Relaxed crystal structures

Ru3Sn7 (Im-3m), relaxed in r2SCAN:
{"group": "Im-3m", "cell": {"a": 9.397}, "sites": [["Ru", "12e", 0.345, 0, 0], ["Sn", "12d", 0.25, 0, 0.5], ["Sn", "16f", 0.1606, 0.1606, 0.1606]]}

Ru3Si7 (Im-3m), relaxed in r2SCAN:
{"group": "Im-3m", "cell": {"a": 8.368}, "sites": [["Ru", "12e", 0.3404, 0, 0], ["Si", "12d", 0.25, 0, 0.5], ["Si", "16f", 0.1605, 0.1605, 0.1605]]}

Os3Si7 (Im-3m), relaxed in r2SCAN:
{"group": "Im-3m", "cell": {"a": 8.438}, "sites": [["Os", "12e", 0.3391, 0, 0], ["Si", "12d", 0.25, 0, 0.5], ["Si", "16f", 0.1589, 0.1589, 0.1589]]}

Ru3Si7 (Im-3m), relaxed in PBEsol:
{"group": "Im-3m", "cell": {"a": 8.335}, "sites": [["Ru", "12e", 0.3406, 0, 0], ["Si", "12d", 0.25, 0, 0.5], ["Si", "16f", 0.1615, 0.1615, 0.1615]]}

Ru3Ge7 (Im-3m), relaxed in PBEsol:
{"group": "Im-3m", "cell": {"a": 8.637}, "sites": [["Ru", "12e", 0.3425, 0, 0], ["Ge", "12d", 0.25, 0, 0.5], ["Ge", "16f", 0.1616, 0.1616, 0.1616]]}

Os3Sn7 (Im-3m), relaxed in r2SCAN:
{"group": "Im-3m", "cell": {"a": 9.43}, "sites": [["Os", "12e", 0.3439, 0, 0], ["Sn", "12d", 0.25, 0, 0.5], ["Sn", "16f", 0.1605, 0.1605, 0.1605]]}
